Relaxed crystal structures

TlC4N4H2 (C2/c), relaxed in r2SCAN:
{"group": "C2/c", "cell": {"a": 25.222, "b": 3.96, "c": 12.762, "beta": 118.29}, "sites": [["Tl", "8f", 0.0555, -0.0176, 0.4283], ["C", "8f", 0.1388, 0.4074, 0.2942], ["C", "8f", 0.1953, 0.3279, 0.3993], ["C", "8f", 0.2044, 0.4074, 0.5135], ["C", "8f", 0.2417, 0.1691, 0.3873], ["N", "8f", 0.0492, 0.4221, 0.6825], ["N", "8f", 0.0702, 0.4448, 0.1149], ["N", "8f", 0.0914, 0.4418, 0.796], ["N", "8f", 0.1262, 0.335, 0.1822], ["H", "8f", 0.1696, 0.4667, 0.0257], ["H", "8f", 0.2349, 0.1043, 0.2994]]}
